Relaxed structures: Fm-3m CaF2(111) on P-3m1 La2O3(01-11)

4 cells of CaF2(111) on 2 of La2O3(01-11), with [10-1] along [2-1-10]; the film is strained by +4.8% and +2.3% in the plane and −3.3% along its normal. The learned potential PET-MAD placed the film on the substrate, for up to three pairs of terminations. DFT then relaxed up to 6 Å on each side of the interface, with the rest of the substrate held and the rest of the film rigid, and the same atoms of each slab alone.

The interface (24 Ca, 48 F, 28 La and 42 O atoms), relaxed in r2SCAN+rVV10:
142
Lattice="3.9241 0 0 0 13.9259 0 0 0 51.2" pbc="T T F"
O 1.96 5.966 6.671
O 3.922 12.929 6.671
La 3.919 4.836 7.256
La 1.957 11.799 7.256
O 1.967 2.831 7.68
O 0.005 9.794 7.68
La 3.922 1.047 7.815
La 1.96 8.01 7.815
O 0 6.905 8.461
O 1.962 13.868 8.461
O 0.001 4.345 9.529
O 1.963 11.308 9.529
La 1.962 3.181 10.151
La 3.924 10.145 10.151
O 3.923 1.306 10.36
O 1.961 8.269 10.36
La 0.001 6.434 10.742
La 1.963 13.397 10.742
O 1.964 5.313 11.384
O 0.002 12.276 11.384
O 1.962 2.653 12.478
O 0 9.616 12.478
La 0 1.525 13.146
La 1.962 8.488 13.146
O 0 6.634 13.407
O 1.962 13.597 13.407
La 1.962 4.781 13.668
La 0 11.744 13.668
O 0 3.653 14.336
O 1.962 10.616 14.336
O 0 0.994 15.444
O 1.962 7.957 15.444
La 0 6.83 16.112
La 1.962 13.793 16.112
O 1.962 4.976 16.373
O 0 11.939 16.373
La 0 3.122 16.634
La 1.962 10.085 16.634
O 1.962 1.995 17.302
O 0 8.957 17.302
O 0 6.298 18.41
O 1.962 13.261 18.41
La 1.962 5.171 19.078
La 0 12.134 19.078
O 0 3.317 19.339
O 1.962 10.28 19.339
La 1.962 1.463 19.6
La 0 8.426 19.6
O 0 0.336 20.268
O 1.962 7.299 20.268
O 1.939 4.643 21.376
O 0.023 11.607 21.376
La 3.916 3.531 22.065
La 1.969 10.494 22.066
O 2.165 1.647 22.346
O 3.718 8.611 22.345
La 1.887 6.798 22.566
La 0.074 13.76 22.566
O 3.83 5.634 23.265
O 2.056 12.595 23.266
O 0.384 3.02 24.35
O 1.573 9.98 24.35
La 2.341 1.872 25.112
La 3.537 8.835 25.113
O 0.337 0.243 25.194
O 1.629 7.202 25.195
La 0.461 5.084 25.505
La 1.492 12.046 25.505
O 2.429 3.989 26.279
O 3.449 10.952 26.278
F 2.751 1.456 27.65
F 3.124 8.427 27.655
F 0.744 5.333 28.001
F 1.208 12.294 28.001
Ca 2.706 4.069 28.54
Ca 3.167 11.029 28.541
Ca 0.88 0.567 28.623
Ca 1.07 7.532 28.626
F 0.809 2.842 29.235
F 1.14 9.804 29.238
F 2.853 6.375 29.405
F 3.022 13.336 29.405
F 1.002 0.624 30.91
F 2.857 4.031 30.882
F 0.948 7.586 30.912
F 3.015 10.995 30.883
Ca 0.925 2.914 31.618
Ca 2.914 6.396 31.647
Ca 1.022 9.877 31.619
Ca 2.958 13.359 31.646
F 0.939 5.236 32.348
F 1.009 12.2 32.349
F 2.931 1.752 32.365
F 2.941 8.716 32.365
F 0.974 2.943 33.938
F 2.936 6.425 33.938
F 0.974 9.906 33.938
F 2.936 13.387 33.938
Ca 2.935 1.783 34.661
Ca 0.973 5.264 34.661
Ca 2.935 8.746 34.661
Ca 0.973 12.227 34.661
F 0.973 0.622 35.385
F 2.936 4.104 35.385
F 0.973 7.585 35.385
F 2.936 11.067 35.385
F 2.936 1.783 36.969
F 0.974 5.264 36.969
F 2.936 8.745 36.969
F 0.974 12.227 36.969
Ca 0.973 0.622 37.692
Ca 2.935 4.104 37.692
Ca 0.973 7.585 37.692
Ca 2.935 11.067 37.692
F 0.973 2.943 38.416
F 2.936 6.425 38.416
F 0.973 9.906 38.416
F 2.936 13.388 38.416
F 0.975 0.641 40.001
F 2.937 4.122 40.001
F 0.975 7.604 40.001
F 2.937 11.085 40.001
Ca 0.971 2.964 40.728
Ca 2.933 6.446 40.728
Ca 0.971 9.927 40.728
Ca 2.933 13.408 40.728
F 2.938 1.807 41.459
F 0.976 5.289 41.459
F 2.938 8.77 41.459
F 0.976 12.251 41.459
F 0.98 2.993 43.012
F 2.942 6.474 43.012
F 0.98 9.956 43.012
F 2.942 13.437 43.012
Ca 2.939 1.831 43.752
Ca 0.977 5.313 43.752
Ca 2.939 8.794 43.752
Ca 0.977 12.276 43.752
F 0.98 0.684 44.497
F 2.942 4.166 44.497
F 0.98 7.647 44.497
F 2.942 11.129 44.497

The strained slab of Fm-3m CaF2(111) alone (24 Ca and 48 F atoms), relaxed in r2SCAN+rVV10:
72
Lattice="3.9241 0 0 0 13.9259 0 0 0 30.24" pbc="T T F"
F 2.937 1.769 6.8
F 0.975 5.25 6.8
F 2.937 8.731 6.8
F 0.975 12.213 6.8
Ca 0.973 0.624 7.545
Ca 2.935 4.105 7.545
Ca 0.973 7.587 7.545
Ca 2.935 11.068 7.545
F 0.974 2.942 8.285
F 2.936 6.423 8.285
F 0.974 9.904 8.285
F 2.936 13.386 8.285
F 0.972 0.646 9.838
F 2.934 4.128 9.838
F 0.972 7.609 9.838
F 2.934 11.091 9.838
Ca 0.97 2.97 10.569
Ca 2.932 6.452 10.569
Ca 0.97 9.933 10.569
Ca 2.932 13.414 10.569
F 2.933 1.812 11.295
F 0.971 5.294 11.295
F 2.933 8.775 11.295
F 0.971 12.257 11.295
F 0.969 2.991 12.881
F 2.931 6.472 12.881
F 0.969 9.954 12.881
F 2.931 13.435 12.881
Ca 2.931 1.831 13.605
Ca 0.969 5.312 13.605
Ca 2.931 8.794 13.605
Ca 0.969 12.275 13.605
F 0.969 0.67 14.328
F 2.931 4.152 14.328
F 0.969 7.633 14.328
F 2.931 11.114 14.328
F 2.931 1.83 15.912
F 0.969 5.312 15.912
F 2.931 8.793 15.912
F 0.969 12.275 15.912
Ca 0.969 0.67 16.636
Ca 2.931 4.152 16.636
Ca 0.969 7.633 16.636
Ca 2.931 11.115 16.636
F 0.969 2.991 17.359
F 2.931 6.472 17.359
F 0.969 9.954 17.359
F 2.931 13.435 17.359
F 0.971 0.689 18.945
F 2.933 4.17 18.945
F 0.971 7.652 18.945
F 2.933 11.133 18.945
Ca 0.967 3.012 19.671
Ca 2.929 6.493 19.671
Ca 0.967 9.975 19.671
Ca 2.929 13.456 19.671
F 2.934 1.855 20.402
F 0.972 5.337 20.402
F 2.934 8.818 20.402
F 0.972 12.299 20.402
F 0.975 3.04 21.955
F 2.937 6.522 21.955
F 0.975 10.003 21.955
F 2.937 13.485 21.955
Ca 2.935 1.879 22.695
Ca 0.973 5.361 22.695
Ca 2.935 8.842 22.695
Ca 0.973 12.324 22.695
F 0.976 0.732 23.44
F 2.938 4.214 23.44
F 0.976 7.695 23.44
F 2.938 11.177 23.44
